Relaxed structures from a DFT study of the reaction OH* + aniline → NHPh* + H2O (surface group's replacement) on amorphous SiO2 with 4.1 OH per nm²

They can include metastable forms and reference structures, such as a clean host or a free molecule. Learned potentials proposed many of the starting structures, and made any amorphous part.

A slab (C6H19NO60Si29), relaxed in r2SCAN+rVV10 with the first 34 atoms held:
115
Lattice="12.0481 0 0 -0.1842 12.0409 0 0 0 27.5" pbc="T T F"
H 6.495 8.504 6
H 1.397 2.37 6.221
H 5.891 4.253 6.189
H 11.44 11.547 6.235
O 0.269 11.591 6.618
O 0.771 2.226 6.933
O 8.161 3.645 7.092
H 10.633 4.226 7.212
Si 6.606 3.958 7.436
Si 6.571 8.685 7.449
Si 0.771 0.764 7.654
O 7.192 10.182 7.743
H 2.94 4.14 7.884
Si 9.444 3.98 8.027
O 5.941 2.668 8.148
O 7.549 7.546 8.092
O 5.076 8.57 8.086
O 2.237 0.405 8.21
O 6.488 5.182 8.481
O 9.145 0.083 8.704
O 11.695 0.874 8.784
O 9.067 5.368 8.81
O 3.884 10.753 8.875
O 9.703 2.679 8.951
Si 7.654 6.183 8.968
Si 7.948 10.878 9
Si 3.326 0.06 9.347
Si 10.2 1.178 9.301
Si 4.285 9.267 9.312
O 8.806 9.659 9.647
O 2.968 8.441 9.835
O 6.863 11.426 10.101
O 5.329 9.28 10.562
O 2.308 11.819 10.685
Si 3.011 4.291 9.331
O 3.023 5.888 9.464
O 4.47 1.162 9.656
Si 5.361 2.512 9.662
O 4.377 3.741 9.994
O 1.797 3.596 10.151
O 7.307 6.462 10.516
Si 2.852 7.022 10.568
O 6.531 2.617 10.786
O 10.345 1.093 10.901
Si 9.177 9.48 11.224
O 1.402 6.802 11.26
O 10.652 10.024 11.511
O 11.723 3.275 11.555
O 4.131 7.032 11.585
O 9.034 3.168 11.748
Si 1.289 3.313 11.668
O 9.003 7.967 11.744
Si 7.083 11.5 11.71
Si 10.443 2.359 11.922
Si 4.982 8.399 11.918
Si 7.6 2.441 11.994
Si 7.679 7.056 11.965
Si 1.992 0.286 12.133
O 7.947 0.865 12.059
O 8.136 10.348 12.107
O 1.957 1.923 12.213
O 0.308 11.816 12.353
O 6.403 7.92 12.526
O 1.686 4.591 12.626
Si 1.154 6.134 12.72
O 5.828 11.344 12.717
Si 11.393 10.621 12.817
O 4.007 9.237 12.893
O 8.001 5.89 13.013
O 11.689 6.167 13.304
O 2.731 11.601 13.256
O 10.73 1.811 13.401
O 0.212 9.37 13.367
O 7.052 2.82 13.468
H 4.878 5.609 13.564
O 1.926 7.191 13.707
O 10.333 11.262 13.882
H 4.473 3.259 13.98
Si 3.365 10.279 13.965
Si 1.124 8.475 14.359
H 7.931 10.328 14.386
Si 5.929 11.347 14.379
Si 10.245 0.725 14.494
O 9.314 4.142 14.523
Si 8.561 5.584 14.508
N 4.778 5.834 14.548
H 4.442 6.787 14.619
O 8.706 1.067 14.828
C 3.877 3.59 14.824
O 6.176 0.821 14.9
Si 7.332 1.957 14.855
Si 11.276 6.475 14.875
O 9.682 6.707 14.925
O 2.279 9.476 14.882
O 7.114 10.382 14.89
O 4.538 10.753 14.945
H 10.137 4.102 15.032
H 3.058 1.652 15.196
C 3.923 4.927 15.216
H 6.4 5.738 15.191
O 0.08 7.775 15.394
C 3.076 2.689 15.508
O 7.322 5.565 15.541
O 11.153 0.823 15.831
O 11.585 5.166 15.791
H 0.45 4.902 15.982
H 7.244 3.832 16.077
O 7.197 2.862 16.163
C 3.167 5.349 16.309
H 10.793 1.314 16.572
C 2.313 3.105 16.595
H 3.214 6.385 16.629
C 2.373 4.437 16.998
H 1.696 2.395 17.131
H 1.814 4.771 17.866

A slab (C6H19NO60Si29), relaxed in r2SCAN+rVV10 with the first 34 atoms held:
115
Lattice="12.0481 0 0 -0.1842 12.0409 0 0 0 27.5" pbc="T T F"
H 6.495 8.504 6
H 1.397 2.37 6.221
H 5.891 4.253 6.189
H 11.44 11.547 6.235
O 0.269 11.591 6.618
O 0.771 2.226 6.933
O 8.161 3.645 7.092
H 10.633 4.226 7.212
Si 6.606 3.958 7.436
Si 6.571 8.685 7.449
Si 0.771 0.764 7.654
O 7.192 10.182 7.743
H 2.94 4.14 7.884
Si 9.444 3.98 8.027
O 5.941 2.668 8.148
O 7.549 7.546 8.092
O 5.076 8.57 8.086
O 2.237 0.405 8.21
O 6.488 5.182 8.481
O 9.145 0.083 8.704
O 11.695 0.874 8.784
O 9.067 5.368 8.81
O 3.884 10.753 8.875
O 9.703 2.679 8.951
Si 7.654 6.183 8.968
Si 7.948 10.878 9
Si 3.326 0.06 9.347
Si 10.2 1.178 9.301
Si 4.285 9.267 9.312
O 8.806 9.659 9.647
O 2.968 8.441 9.835
O 6.863 11.426 10.101
O 5.329 9.28 10.562
O 2.308 11.819 10.685
Si 3.019 4.298 9.327
O 3.017 5.892 9.461
O 4.472 1.164 9.661
Si 5.368 2.515 9.67
O 4.382 3.745 9.989
O 1.803 3.593 10.142
O 7.319 6.417 10.535
Si 2.852 7.021 10.573
O 6.532 2.631 10.808
O 10.356 1.093 10.902
Si 9.196 9.469 11.214
O 1.406 6.78 11.273
O 10.687 9.986 11.485
O 11.729 3.272 11.558
O 4.133 7.031 11.581
Si 1.297 3.307 11.652
O 8.998 7.957 11.711
Si 7.109 11.492 11.707
O 9.048 3.177 11.796
Si 10.454 2.354 11.92
Si 4.962 8.403 11.914
O 7.975 0.864 12.013
Si 7.609 2.433 12.01
Si 7.655 7.077 11.968
Si 2.011 0.28 12.141
O 8.182 10.362 12.105
O 1.946 1.917 12.218
O 0.334 11.782 12.359
O 6.408 7.996 12.491
O 1.684 4.567 12.64
Si 1.168 6.126 12.742
O 5.874 11.343 12.74
O 3.973 9.265 12.85
Si 11.446 10.554 12.79
O 7.941 6.041 13.166
O 0.264 9.302 13.324
O 2.759 11.624 13.27
O 10.742 1.803 13.41
O 11.713 6.14 13.351
O 7.122 2.74 13.522
O 1.972 7.161 13.715
O 10.39 11.191 13.869
Si 3.367 10.278 13.961
Si 10.281 0.655 14.447
Si 1.176 8.445 14.365
Si 5.946 11.286 14.396
H 1.036 3.577 14.485
H 7.987 10.372 14.476
Si 8.258 6.446 14.726
O 9.703 7.207 14.734
O 8.721 0.868 14.753
Si 7.392 1.835 14.871
Si 11.19 6.595 14.857
O 2.283 9.493 14.882
O 7.115 10.254 14.87
O 4.563 10.686 14.945
O 6.218 0.734 14.986
H 2.931 5.078 15.221
H 7.001 8.285 15.154
O 7.103 7.348 15.378
O 0.142 7.772 15.412
N 0.876 3.403 15.472
H 0.344 2.542 15.567
O 8.419 5.094 15.616
O 11.184 0.898 15.779
H 11.847 4.602 15.795
O 11.122 5.321 15.839
C 3.103 4.283 15.938
H 9.351 4.957 15.892
H 7.683 3.685 16.039
O 7.45 2.74 16.177
C 2.117 3.326 16.167
H 5.07 4.962 16.441
H 10.819 0.639 16.628
C 4.306 4.216 16.629
C 2.339 2.313 17.096
H 1.575 1.56 17.259
C 4.529 3.207 17.559
C 3.541 2.26 17.79
H 5.474 3.15 18.081
H 3.708 1.462 18.503

A slab (C6H19NO60Si29), relaxed in r2SCAN+rVV10 with the first 34 atoms held:
115
Lattice="12.0481 0 0 -0.1842 12.0409 0 0 0 27.5" pbc="T T F"
H 6.495 8.504 6
H 1.397 2.37 6.221
H 5.891 4.253 6.189
H 11.44 11.547 6.235
O 0.269 11.591 6.618
O 0.771 2.226 6.933
O 8.161 3.645 7.092
H 10.633 4.226 7.212
Si 6.606 3.958 7.436
Si 6.571 8.685 7.449
Si 0.771 0.764 7.654
O 7.192 10.182 7.743
H 2.94 4.14 7.884
Si 9.444 3.98 8.027
O 5.941 2.668 8.148
O 7.549 7.546 8.092
O 5.076 8.57 8.086
O 2.237 0.405 8.21
O 6.488 5.182 8.481
O 9.145 0.083 8.704
O 11.695 0.874 8.784
O 9.067 5.368 8.81
O 3.884 10.753 8.875
O 9.703 2.679 8.951
Si 7.654 6.183 8.968
Si 7.948 10.878 9
Si 3.326 0.06 9.347
Si 10.2 1.178 9.301
Si 4.285 9.267 9.312
O 8.806 9.659 9.647
O 2.968 8.441 9.835
O 6.863 11.426 10.101
O 5.329 9.28 10.562
O 2.308 11.819 10.685
Si 3.017 4.296 9.328
O 3.032 5.893 9.445
O 4.472 1.162 9.662
Si 5.366 2.514 9.669
O 4.383 3.743 9.99
O 1.805 3.601 10.153
O 7.321 6.422 10.536
Si 2.853 7.015 10.561
O 6.531 2.623 10.807
O 10.345 1.096 10.904
O 1.403 6.773 11.246
Si 9.192 9.475 11.216
O 10.674 10.011 11.498
O 11.731 3.269 11.551
O 4.132 7.026 11.573
Si 1.3 3.32 11.67
O 8.997 7.963 11.721
Si 7.101 11.492 11.705
O 9.041 3.177 11.793
Si 10.453 2.362 11.92
Si 4.958 8.397 11.907
O 7.957 0.863 12.043
Si 7.603 2.436 12.014
Si 7.654 7.08 11.967
Si 2.005 0.29 12.134
O 8.172 10.361 12.106
O 1.958 1.921 12.209
O 0.329 11.799 12.373
O 6.402 7.992 12.494
O 1.683 4.583 12.636
Si 1.175 6.132 12.725
O 5.855 11.322 12.722
O 3.963 9.261 12.839
Si 11.416 10.591 12.81
O 7.939 6.039 13.163
O 11.708 6.165 13.319
O 2.76 11.633 13.272
O 10.729 1.828 13.414
O 0.214 9.338 13.368
O 7.102 2.765 13.519
O 1.955 7.213 13.665
O 10.357 11.24 13.878
Si 3.365 10.271 13.95
H 4.245 2.637 14.378
Si 1.161 8.463 14.355
H 7.989 10.375 14.442
Si 5.943 11.276 14.375
Si 10.269 0.707 14.473
H 5.057 4.952 14.562
Si 8.251 6.426 14.726
O 8.715 0.946 14.806
Si 11.206 6.594 14.825
O 9.707 7.165 14.756
O 6.199 0.731 14.942
Si 7.351 1.861 14.876
O 2.273 9.506 14.877
O 7.125 10.264 14.856
O 4.563 10.675 14.934
H 2.6 1.03 14.965
C 3.715 3.351 15
C 4.17 4.654 15.111
H 7.014 8.278 15.15
O 7.108 7.342 15.378
O 0.151 7.756 15.411
O 8.384 5.062 15.604
N 2.163 1.62 15.652
C 2.571 2.93 15.696
O 11.179 0.922 15.806
H 1.195 1.411 15.843
O 11.159 5.29 15.796
H -0.066 4.789 15.92
H 9.297 4.878 15.885
C 3.505 5.579 15.911
H 3.875 6.593 15.999
H 7.53 3.692 16.091
O 7.289 2.75 16.194
C 1.897 3.868 16.496
H 10.791 0.679 16.649
C 2.368 5.175 16.601
H 1.063 3.53 17.108
H 1.848 5.875 17.247

A slab (C6H19NO60Si29), relaxed in r2SCAN+rVV10 with the first 34 atoms held:
115
Lattice="12.0481 0 0 -0.1842 12.0409 0 0 0 27.5" pbc="T T F"
H 6.495 8.504 6
H 1.397 2.37 6.221
H 5.891 4.253 6.189
H 11.44 11.547 6.236
O 0.269 11.59 6.618
O 0.771 2.226 6.933
O 8.161 3.645 7.092
H 10.634 4.226 7.212
Si 6.606 3.958 7.436
Si 6.571 8.685 7.449
Si 0.771 0.764 7.654
O 7.192 10.182 7.744
H 2.94 4.14 7.884
Si 9.444 3.98 8.027
O 5.941 2.668 8.148
O 7.549 7.546 8.092
O 5.076 8.57 8.086
O 2.237 0.405 8.21
O 6.488 5.182 8.481
O 9.145 0.083 8.704
O 11.695 0.874 8.784
O 9.067 5.368 8.81
O 3.884 10.753 8.875
O 9.703 2.679 8.951
Si 7.654 6.183 8.968
Si 7.948 10.878 9
Si 3.326 0.06 9.346
Si 10.2 1.178 9.301
Si 4.285 9.267 9.312
O 8.806 9.659 9.647
O 2.968 8.441 9.835
O 6.863 11.426 10.101
O 5.329 9.28 10.562
O 2.308 11.819 10.685
Si 3.02 4.29 9.327
O 3.013 5.885 9.457
O 4.471 1.165 9.662
Si 5.368 2.514 9.67
O 4.389 3.747 9.991
O 1.814 3.564 10.138
O 7.316 6.415 10.535
Si 2.853 7.017 10.568
O 6.532 2.621 10.809
O 10.347 1.091 10.903
Si 9.193 9.467 11.216
O 1.408 6.783 11.264
O 11.728 3.27 11.53
O 10.681 9.982 11.505
O 4.137 7.026 11.571
Si 1.294 3.303 11.65
O 8.993 7.955 11.71
Si 7.106 11.491 11.704
O 9.044 3.178 11.785
Si 10.454 2.361 11.912
Si 4.958 8.399 11.91
O 7.967 0.861 12.038
Si 7.609 2.433 12.011
Si 7.649 7.078 11.966
Si 2.004 0.271 12.142
O 8.177 10.36 12.104
O 1.936 1.909 12.232
O 0.328 11.773 12.371
O 6.405 7.998 12.49
O 1.689 4.565 12.615
Si 1.182 6.118 12.733
O 5.86 11.332 12.724
O 3.966 9.258 12.847
Si 11.428 10.556 12.816
O 7.928 6.047 13.171
O 11.717 6.144 13.317
O 2.753 11.615 13.276
O 10.748 1.829 13.404
O 0.235 9.311 13.378
O 7.122 2.761 13.52
O 1.974 7.169 13.697
O 10.363 11.212 13.879
Si 3.365 10.265 13.962
Si 1.175 8.427 14.376
H 8.005 10.406 14.45
Si 5.949 11.286 14.377
Si 10.307 0.693 14.459
H 3.315 3.266 14.505
H 5.237 4.803 14.701
Si 8.259 6.475 14.722
O 9.718 7.204 14.716
O 8.757 0.951 14.803
Si 11.195 6.567 14.823
O 7.136 10.273 14.848
Si 7.389 1.862 14.877
O 2.284 9.482 14.891
O 4.57 10.682 14.937
O 6.234 0.735 14.956
H 1.098 2.769 15.122
H 7.062 8.37 15.107
C 3.287 4.085 15.216
C 4.367 4.952 15.332
O 7.143 7.436 15.357
O 0.15 7.725 15.418
O 8.365 5.136 15.639
O 11.272 0.919 15.749
H 11.797 4.533 15.719
N 0.991 3.465 15.85
O 11.083 5.259 15.76
H 9.296 4.945 15.876
C 2.16 4.273 16.011
H 7.566 3.716 16.07
O 7.328 2.773 16.181
C 4.338 5.994 16.251
H 5.185 6.662 16.334
H 11.256 0.251 16.437
H 0.734 2.973 16.698
C 2.127 5.316 16.934
C 3.218 6.165 17.055
H 1.24 5.468 17.54
H 3.186 6.974 17.775

A slab (H12O60Si29), relaxed in r2SCAN+rVV10 with the first 34 atoms held:
101
Lattice="12.0481 0 0 -0.1842 12.0409 0 0 0 27.5" pbc="T T F"
H 6.495 8.504 6
H 1.397 2.37 6.221
H 5.891 4.253 6.189
H 11.44 11.547 6.236
O 0.269 11.59 6.618
O 0.771 2.226 6.933
O 8.161 3.645 7.092
H 10.634 4.226 7.212
Si 6.606 3.958 7.436
Si 6.571 8.685 7.449
Si 0.771 0.764 7.654
O 7.192 10.182 7.744
H 2.94 4.14 7.884
Si 9.444 3.98 8.027
O 5.941 2.668 8.148
O 7.549 7.546 8.092
O 5.076 8.57 8.086
O 2.237 0.405 8.21
O 6.488 5.182 8.481
O 9.145 0.083 8.704
O 11.695 0.874 8.784
O 9.067 5.368 8.81
O 3.884 10.753 8.875
O 9.703 2.679 8.951
Si 7.654 6.183 8.968
Si 7.948 10.878 9
Si 3.326 0.06 9.346
Si 10.2 1.178 9.301
Si 4.285 9.267 9.312
O 8.806 9.659 9.647
O 2.968 8.441 9.835
O 6.863 11.426 10.101
O 5.329 9.28 10.562
O 2.308 11.819 10.685
Si 3.01 4.294 9.33
O 3.003 5.89 9.457
O 4.472 1.164 9.661
Si 5.364 2.517 9.671
O 4.382 3.749 9.987
O 1.805 3.587 10.157
O 7.325 6.428 10.533
Si 2.851 7.018 10.572
O 6.518 2.622 10.827
O 10.331 1.086 10.904
Si 9.203 9.469 11.211
O 1.41 6.787 11.282
O 10.69 9.998 11.482
O 11.727 3.256 11.552
O 4.142 7.02 11.566
Si 1.296 3.306 11.673
O 9.004 7.963 11.72
Si 7.103 11.48 11.701
O 9.035 3.168 11.782
Si 10.446 2.352 11.92
Si 4.964 8.393 11.907
Si 7.601 2.436 12.024
Si 7.662 7.077 11.971
Si 2.013 0.281 12.142
O 7.93 0.856 12.08
O 8.196 10.372 12.103
O 1.956 1.914 12.222
O 0.332 11.792 12.369
O 6.412 8 12.488
O 1.683 4.568 12.645
Si 1.166 6.119 12.747
O 5.849 11.269 12.698
O 3.954 9.24 12.841
Si 11.442 10.562 12.792
O 7.946 6.034 13.154
O 11.706 6.159 13.34
O 0.262 9.31 13.321
O 2.763 11.613 13.269
O 10.709 1.805 13.407
O 7.149 2.76 13.555
O 1.967 7.156 13.726
Si 3.361 10.258 13.95
O 10.386 11.191 13.883
Si 5.952 11.223 14.345
Si 1.167 8.442 14.358
H 7.994 10.314 14.363
Si 10.345 0.667 14.482
Si 8.232 6.382 14.743
Si 7.412 1.792 14.849
O 9.709 7.074 14.807
O 7.15 10.233 14.822
O 6.248 0.684 14.893
O 8.798 0.945 14.882
Si 11.219 6.554 14.873
O 2.273 9.493 14.883
O 4.573 10.65 14.929
H 7.061 8.306 15.111
O 7.118 7.371 15.35
O 0.129 7.786 15.41
O 8.355 5.049 15.609
H 7.664 4.384 15.728
O 11.295 0.876 15.773
O 11.345 5.285 15.863
H 11.65 0.107 16.22
O 7.261 2.73 16.164
H 0.165 5.014 16.164
H 7.856 2.574 16.901

A slab (C6H17NO59Si29), relaxed in r2SCAN+rVV10 with the first 34 atoms held:
112
Lattice="12.0481 0 0 -0.1842 12.0409 0 0 0 27.5" pbc="T T F"
H 6.495 8.504 6
H 1.397 2.37 6.221
H 5.891 4.253 6.189
H 11.44 11.547 6.235
O 0.269 11.591 6.618
O 0.771 2.226 6.933
O 8.161 3.645 7.092
H 10.633 4.226 7.212
Si 6.606 3.958 7.436
Si 6.571 8.685 7.449
Si 0.771 0.764 7.654
O 7.192 10.182 7.743
H 2.94 4.14 7.884
Si 9.444 3.98 8.027
O 5.941 2.668 8.148
O 7.549 7.546 8.092
O 5.076 8.57 8.086
O 2.237 0.405 8.21
O 6.488 5.182 8.481
O 9.145 0.083 8.704
O 11.695 0.874 8.784
O 9.067 5.368 8.81
O 3.884 10.753 8.875
O 9.703 2.679 8.951
Si 7.654 6.183 8.968
Si 7.948 10.878 9
Si 3.326 0.06 9.347
Si 10.2 1.178 9.301
Si 4.285 9.267 9.312
O 8.806 9.659 9.647
O 2.968 8.441 9.835
O 6.863 11.426 10.101
O 5.329 9.28 10.562
O 2.308 11.819 10.685
Si 3.006 4.296 9.329
O 3.005 5.893 9.455
O 4.471 1.165 9.662
Si 5.361 2.52 9.666
O 4.375 3.747 9.986
O 1.796 3.597 10.156
O 7.323 6.42 10.536
Si 2.85 7.019 10.57
O 6.528 2.645 10.798
O 10.354 1.098 10.902
Si 9.188 9.484 11.223
O 1.409 6.783 11.282
O 10.663 10.022 11.536
O 11.735 3.271 11.576
O 4.136 7.026 11.572
Si 1.304 3.31 11.676
O 8.998 7.968 11.716
Si 7.099 11.499 11.706
O 9.045 3.186 11.782
Si 10.451 2.36 11.922
Si 4.961 8.398 11.909
O 7.957 0.875 12.007
Si 7.606 2.446 11.995
Si 7.656 7.085 11.966
Si 2.014 0.282 12.137
O 8.168 10.37 12.112
O 1.964 1.914 12.21
O 0.341 11.782 12.373
O 6.406 7.997 12.491
O 1.709 4.569 12.648
O 5.859 11.343 12.735
Si 1.189 6.115 12.75
O 3.968 9.253 12.849
Si 11.432 10.583 12.84
O 7.942 6.052 13.169
O 2.769 11.618 13.261
O 10.703 1.814 13.414
O 11.727 6.125 13.357
O 0.225 9.308 13.371
O 7.107 2.762 13.504
O 1.972 7.173 13.717
Si 3.364 10.268 13.954
O 10.44 11.25 13.962
Si 1.17 8.445 14.374
Si 5.926 11.3 14.389
Si 10.251 0.716 14.508
H 8 10.489 14.604
O 8.658 0.85 14.73
Si 8.247 6.462 14.727
O 9.717 7.176 14.749
H 1.168 0.509 14.822
Si 7.352 1.843 14.845
Si 11.206 6.585 14.847
O 2.276 9.498 14.884
O 7.102 10.292 14.893
O 4.554 10.679 14.943
O 6.155 0.763 14.952
H 3.327 1.666 15.104
H 7.032 8.339 15.135
O 7.124 7.403 15.37
O 0.16 7.738 15.432
C 1.25 1.343 15.508
O 8.359 5.109 15.628
C 2.467 1.987 15.681
O 11.096 5.306 15.848
H 9.274 4.941 15.916
N 10.939 1.109 16.022
H 7.605 3.691 16.03
H 11.822 4.691 16.026
C 0.126 1.727 16.241
O 7.395 2.741 16.161
C 2.594 3.018 16.605
H 10.254 1.321 16.736
H 3.545 3.515 16.744
C 0.262 2.749 17.189
C 1.488 3.383 17.367
H 11.454 3.036 17.791
H 1.576 4.166 18.112

A slab (C6H17NO59Si29), relaxed in r2SCAN+rVV10 with the first 34 atoms held:
112
Lattice="12.0481 0 0 -0.1842 12.0409 0 0 0 27.5" pbc="T T F"
H 6.495 8.504 6
H 1.397 2.37 6.221
H 5.891 4.253 6.189
H 11.44 11.547 6.235
O 0.269 11.591 6.618
O 0.771 2.226 6.933
O 8.161 3.645 7.092
H 10.633 4.226 7.212
Si 6.606 3.958 7.436
Si 6.571 8.685 7.449
Si 0.771 0.764 7.654
O 7.192 10.182 7.743
H 2.94 4.14 7.884
Si 9.444 3.98 8.027
O 5.941 2.668 8.148
O 7.549 7.546 8.092
O 5.076 8.57 8.086
O 2.237 0.405 8.21
O 6.488 5.182 8.481
O 9.145 0.083 8.704
O 11.695 0.874 8.784
O 9.067 5.368 8.81
O 3.884 10.753 8.875
O 9.703 2.679 8.951
Si 7.654 6.183 8.968
Si 7.948 10.878 9
Si 3.326 0.06 9.347
Si 10.2 1.178 9.301
Si 4.285 9.267 9.312
O 8.806 9.659 9.647
O 2.968 8.441 9.835
O 6.863 11.426 10.101
O 5.329 9.28 10.562
O 2.308 11.819 10.685
Si 3.005 4.296 9.329
O 3.004 5.893 9.456
O 4.47 1.165 9.662
Si 5.36 2.52 9.666
O 4.375 3.748 9.986
O 1.797 3.597 10.157
O 7.323 6.421 10.536
Si 2.849 7.02 10.571
O 6.527 2.645 10.798
O 10.355 1.099 10.902
Si 9.188 9.485 11.223
O 1.408 6.783 11.284
O 10.663 10.025 11.537
O 11.736 3.271 11.578
O 4.135 7.027 11.574
Si 1.305 3.311 11.677
O 8.998 7.969 11.716
Si 7.099 11.499 11.706
O 9.045 3.187 11.78
Si 10.451 2.361 11.922
Si 4.96 8.399 11.909
O 7.958 0.875 12.006
Si 7.606 2.446 11.994
Si 7.656 7.086 11.965
Si 2.015 0.283 12.136
O 8.168 10.37 12.112
O 1.966 1.914 12.21
O 0.341 11.785 12.375
O 6.406 7.998 12.491
O 1.712 4.57 12.649
O 5.859 11.345 12.735
Si 1.19 6.115 12.752
O 3.967 9.255 12.848
Si 11.432 10.585 12.841
O 7.941 6.053 13.169
O 2.77 11.621 13.261
O 10.699 1.817 13.415
O 11.729 6.123 13.363
O 0.225 9.31 13.371
O 7.109 2.762 13.503
O 1.972 7.176 13.717
Si 3.364 10.27 13.954
O 10.44 11.252 13.963
Si 1.171 8.447 14.374
Si 5.926 11.301 14.389
Si 10.25 0.718 14.508
H 8.002 10.498 14.613
O 8.656 0.847 14.73
Si 8.248 6.465 14.726
O 9.718 7.177 14.748
H 1.166 0.605 14.789
Si 7.351 1.843 14.844
Si 11.207 6.586 14.851
O 2.275 9.5 14.883
O 7.103 10.295 14.894
O 4.556 10.677 14.942
O 6.152 0.765 14.951
H 3.301 1.803 15.09
H 7.036 8.344 15.133
O 7.126 7.408 15.368
O 0.161 7.742 15.433
C 1.236 1.419 15.499
O 8.359 5.112 15.628
C 2.438 2.086 15.682
H 9.273 4.946 15.92
O 11.096 5.312 15.856
N 10.935 1.113 16.024
H 7.606 3.69 16.029
H 11.823 4.707 16.056
C 0.108 1.755 16.249
O 7.394 2.741 16.161
C 2.548 3.094 16.634
H 10.247 1.302 16.741
H 3.49 3.603 16.786
C 0.226 2.754 17.224
C 1.438 3.412 17.411
H 11.414 3.006 17.837
H 1.513 4.175 18.178

A slab (C6H17NO59Si29), relaxed in r2SCAN+rVV10 with the first 34 atoms held:
112
Lattice="12.0481 0 0 -0.1842 12.0409 0 0 0 27.5" pbc="T T F"
H 6.495 8.504 6
H 1.397 2.37 6.221
H 5.891 4.253 6.189
H 11.44 11.547 6.235
O 0.269 11.591 6.618
O 0.771 2.226 6.933
O 8.161 3.645 7.092
H 10.633 4.226 7.212
Si 6.606 3.958 7.436
Si 6.571 8.685 7.449
Si 0.771 0.764 7.654
O 7.192 10.182 7.743
H 2.94 4.14 7.884
Si 9.444 3.98 8.027
O 5.941 2.668 8.148
O 7.549 7.546 8.092
O 5.076 8.57 8.086
O 2.237 0.405 8.21
O 6.488 5.182 8.481
O 9.145 0.083 8.704
O 11.695 0.874 8.784
O 9.067 5.368 8.81
O 3.884 10.753 8.875
O 9.703 2.679 8.951
Si 7.654 6.183 8.968
Si 7.948 10.878 9
Si 3.326 0.06 9.347
Si 10.2 1.178 9.301
Si 4.285 9.267 9.312
O 8.806 9.659 9.647
O 2.968 8.441 9.835
O 6.863 11.426 10.101
O 5.329 9.28 10.562
O 2.308 11.819 10.685
Si 3.017 4.294 9.331
O 3.021 5.891 9.455
O 4.47 1.163 9.66
Si 5.367 2.513 9.669
O 4.386 3.745 9.989
O 1.808 3.598 10.161
O 7.315 6.421 10.534
Si 2.857 7.018 10.568
O 6.526 2.611 10.813
O 10.345 1.089 10.901
Si 9.196 9.468 11.214
O 1.413 6.784 11.27
O 11.726 3.268 11.55
O 10.683 9.99 11.499
O 4.139 7.028 11.575
Si 1.292 3.313 11.673
O 8.998 7.955 11.712
Si 7.107 11.488 11.705
O 9.037 3.179 11.76
Si 10.444 2.359 11.913
Si 4.962 8.401 11.911
Si 7.609 2.433 12.012
Si 7.652 7.079 11.965
Si 2.009 0.283 12.14
O 7.96 0.857 12.059
O 8.182 10.36 12.103
O 1.947 1.916 12.222
O 0.332 11.786 12.377
O 6.408 8 12.493
O 1.678 4.575 12.651
Si 1.172 6.127 12.738
O 5.862 11.309 12.722
O 3.964 9.257 12.847
Si 11.423 10.574 12.808
O 7.929 6.037 13.161
O 11.703 6.182 13.315
O 2.757 11.624 13.274
O 10.695 1.823 13.403
O 0.231 9.322 13.368
O 7.141 2.769 13.524
O 1.965 7.174 13.713
O 10.37 11.224 13.882
Si 3.372 10.276 13.955
Si 1.173 8.452 14.367
Si 5.961 11.27 14.373
Si 10.313 0.693 14.498
H 8.02 10.387 14.502
Si 8.246 6.438 14.719
O 9.698 7.19 14.715
Si 11.193 6.613 14.818
O 6.255 0.722 14.935
O 8.783 1.01 14.894
Si 7.384 1.873 14.883
O 2.282 9.501 14.885
O 7.134 10.25 14.858
O 4.574 10.683 14.935
H 7.021 8.295 15.147
O 7.112 7.359 15.378
O 0.151 7.755 15.424
O 8.389 5.083 15.61
H 0.159 0.234 15.742
N 11.355 0.77 15.846
O 11.109 5.301 15.763
H 9.308 4.905 15.884
H 7.523 3.715 16.075
O 7.23 2.787 16.183
H 1.596 2.002 16.409
H 11.761 5.007 16.412
C 11.52 1.864 16.717
C 0.74 2.408 16.938
H 9.438 1.975 17.252
C 10.422 2.403 17.395
C 0.907 3.465 17.826
H 1.898 3.866 17.996
C 10.594 3.464 18.271
C 11.859 4.002 18.498
H 9.732 3.862 18.794
H -0.056 4.818 19.198
